Relaxed crystal structures

FeSi3 (Pm-3m), relaxed in r2SCAN:
{"group": "Pm-3m", "cell": {"a": 5.413}, "sites": [["Fe", "3c", 0, 0.5, 0.5], ["Si", "1a", 0, 0, 0], ["Si", "8g", 0.2617, 0.2617, 0.2617]]}

FeSi3 (Cmce), relaxed in r2SCAN:
{"group": "Cmce", "cell": {"a": 13.399, "b": 5.587, "c": 5.601}, "sites": [["Fe", "8d", 0.087, 0, 0], ["Si", "8f", 0, 0.1545, 0.3454], ["Si", "16g", 0.1648, 0.3425, 0.1598]]}

FeSi3 (Cmmm), relaxed in r2SCAN:
{"group": "Cmmm", "cell": {"a": 11.277, "b": 3.774, "c": 5.039}, "sites": [["Fe", "4g", 0.3328, 0, 0], ["Si", "4l", 0, 0.5, 0.2614], ["Si", "8o", 0.1614, 0, 0.2675]]}

FeSi3 (P-1), relaxed in r2SCAN:
{"group": "P-1", "cell": {"a": 6.289, "b": 7.768, "c": 18.412, "alpha": 96.42, "beta": 88.54, "gamma": 89.87}, "sites": [["Fe", "2i", 0.2653, 0.0207, 0.0726], ["Fe", "2i", 0.3422, 0.5242, 0.0918], ["Fe", "2i", 0.847, 0.829, 0.0669], ["Fe", "2i", 0.7599, 0.3377, 0.0981], ["Fe", "2i", 0.9567, 0.0781, 0.2577], ["Fe", "2i", 0.8828, 0.5797, 0.25], ["Fe", "2i", 0.3861, 0.2724, 0.2643], ["Fe", "2i", 0.4664, 0.7738, 0.2432], ["Si", "2i", 0.9434, 0.0865, 0.1314], ["Si", "2i", 0.6297, 0.0603, 0.0476], ["Si", "2i", 0.6661, 0.5596, 0.0337], ["Si", "2i", 0.9761, 0.5794, 0.1204], ["Si", "2i", 0.4225, 0.2686, 0.1364], ["Si", "2i", 0.487, 0.8021, 0.1138], ["Si", "2i", 0.1889, 0.736, 0.0295], ["Si", "2i", 0.1184, 0.2887, 0.0549], ["Si", "2i", 0.2798, 1.0152, 0.1999], ["Si", "2i", 0.249, 0.5326, 0.2129], ["Si", "2i", 0.8031, 0.831, 0.1961], ["Si", "2i", 0.7393, 0.2961, 0.2187], ["Si", "2i", 0.6003, 0.0465, 0.2843], ["Si", "2i", 0.5507, 0.5293, 0.2923], ["Si", "2i", 0.0522, 0.3529, 0.2895], ["Si", "2i", 0.1062, 0.8187, 0.2814], ["Si", "2i", 0.9196, 0.0949, 0.3849], ["Si", "2i", 0.9096, 0.5997, 0.3838], ["Si", "2i", 0.4148, 0.3404, 0.3914], ["Si", "2i", 0.4181, 0.8392, 0.3781], ["Si", "2i", 0.2551, 0.0988, 0.4369], ["Si", "2i", 0.2515, 0.6079, 0.4342], ["Si", "2i", 0.7582, 0.3559, 0.4375], ["Si", "2i", 0.7498, 0.8656, 0.4356]]}

FeSi3 (P4/nmm), relaxed in r2SCAN:
{"group": "P4/nmm", "origin": 2, "cell": {"a": 3.766, "c": 7.722}, "sites": [["Fe", "2c", 0.25, 0.25, 0.181], ["Si", "2a", 0.75, 0.25, 0], ["Si", "4f", 0.75, 0.25, 0.3428]]}

FeSi3 (Cmcm), relaxed in r2SCAN:
{"group": "Cmcm", "cell": {"a": 5.126, "b": 21.973, "c": 3.761}, "sites": [["Fe", "4c", 0, 0.0427, 0.25], ["Fe", "4c", 0, 0.8704, 0.25], ["Si", "8g", 0.2715, 0.9567, 0.25], ["Si", "8g", 0.2674, 0.1301, 0.25], ["Si", "8g", 0.2708, 0.7851, 0.25]]}

FeSi3 (C2/c), relaxed in r2SCAN:
{"group": "C2/c", "cell": {"a": 3.797, "b": 157.831, "c": 3.804, "beta": 90.38}, "sites": [["Fe", "8f", 0.25, 0.2338, 0.5], ["Fe", "8f", 0.25, 0.2015, 0.5], ["Fe", "8f", 0.25, 0.1692, 0.5], ["Fe", "8f", 0.2502, 0.1369, 0.4999], ["Fe", "8f", 0.2491, 0.1047, 0.5004], ["Si", "8f", 0.25, 0.2426, 0], ["Si", "8f", 0.25, 0.2251, 0], ["Si", "8f", 0.25, 0.2103, 0], ["Si", "8f", 0.25, 0.1928, 0], ["Si", "8f", 0.25, 0.178, 0], ["Si", "8f", 0.25, 0.1605, 0], ["Si", "8f", 0.2499, 0.1457, 0], ["Si", "8f", 0.2495, 0.1282, -0.0002], ["Si", "8f", 0.2508, 0.1134, 0.0007], ["Si", "8f", 0.2554, 0.0956, -0.0032], ["Si", "4e", 0, 0.0043, 0.25], ["Si", "4e", 0.5, 0.0131, 0.25], ["Si", "4e", 0.5, 0.0218, 0.75], ["Si", "4e", 0, 0.0305, 0.75], ["Si", "4e", 0, 0.0392, 0.25], ["Si", "4e", 0.5, 0.0479, 0.25], ["Si", "4e", 0.5, 0.0566, 0.75], ["Si", "4e", 0, 0.0653, 0.75], ["Si", "4e", 0, 0.074, 0.25], ["Si", "4e", 0.5, 0.0829, 0.25]]}

FeSi3 (Fmmm), relaxed in r2SCAN:
{"group": "Fmmm", "cell": {"a": 15.839, "b": 5.271, "c": 10.173}, "sites": [["Fe", "8g", 0.2529, 0, 0], ["Fe", "8g", 0.4184, 0, 0], ["Si", "16m", 0, 0.2257, 0.1331], ["Si", "32p", 0.1635, 0.2415, 0.1336]]}

FeSi3 (P2/m), relaxed in r2SCAN:
{"group": "P2/m", "cell": {"a": 7.837, "b": 2.647, "c": 5.744, "beta": 116.82}, "sites": [["Fe", "2m", 0.1753, 0, 0.0024], ["Si", "2n", 0.0871, 0.5, 0.2696], ["Si", "2n", 0.4381, 0.5, 0.2693], ["Si", "2n", 0.7419, 0.5, 0.2671]]}

FeSi3 (Pbam), relaxed in r2SCAN:
{"group": "Pbam", "cell": {"a": 7.333, "b": 10.956, "c": 2.645}, "sites": [["Fe", "4g", 0.1349, 0.0861, 0], ["Si", "4h", 0.1298, 0.9088, 0.5], ["Si", "4h", 0.3984, 0.085, 0.5], ["Si", "4h", 0.1302, 0.2626, 0.5]]}

FeSi3 (Cmmm), relaxed in r2SCAN:
{"group": "Cmmm", "cell": {"a": 15.698, "b": 10.238, "c": 2.647}, "sites": [["Fe", "2a", 0, 0, 0], ["Fe", "2b", 0.5, 0, 0], ["Fe", "4g", 0.1706, 0, 0], ["Si", "8q", 0.0839, 0.1365, 0.5], ["Si", "8q", 0.2584, 0.1336, 0.5], ["Si", "8q", 0.4101, 0.1322, 0.5]]}

FeSi3 (Cmmm), relaxed in r2SCAN:
{"group": "Cmmm", "cell": {"a": 3.848, "b": 10.707, "c": 2.582}, "sites": [["Fe", "2a", 0, 0, 0], ["Si", "2c", 0.5, 0, 0.5], ["Si", "4j", 0, 0.1837, 0.5]]}

FeSi3 (Pmmm), relaxed in r2SCAN:
{"group": "Pmmm", "cell": {"a": 7.846, "b": 2.649, "c": 5.118}, "sites": [["Fe", "2i", 0.172, 0, 0], ["Si", "2r", 0, 0.5, 0.27], ["Si", "4x", 0.3466, 0.5, 0.2656]]}

FeSi3 (Imma), relaxed in r2SCAN:
{"group": "Imma", "cell": {"a": 5.283, "b": 10.182, "c": 15.816}, "sites": [["Fe", "4e", 0, 0.25, 0.0813], ["Fe", "4e", 0, 0.25, 0.2472], ["Fe", "4e", 0, 0.25, 0.5893], ["Fe", "4e", 0, 0.25, 0.9145], ["Si", "16j", 0.2399, 0.1166, 0.4984], ["Si", "16j", 0.2404, 0.1167, 0.3377], ["Si", "16j", 0.248, 0.116, 0.8257]]}
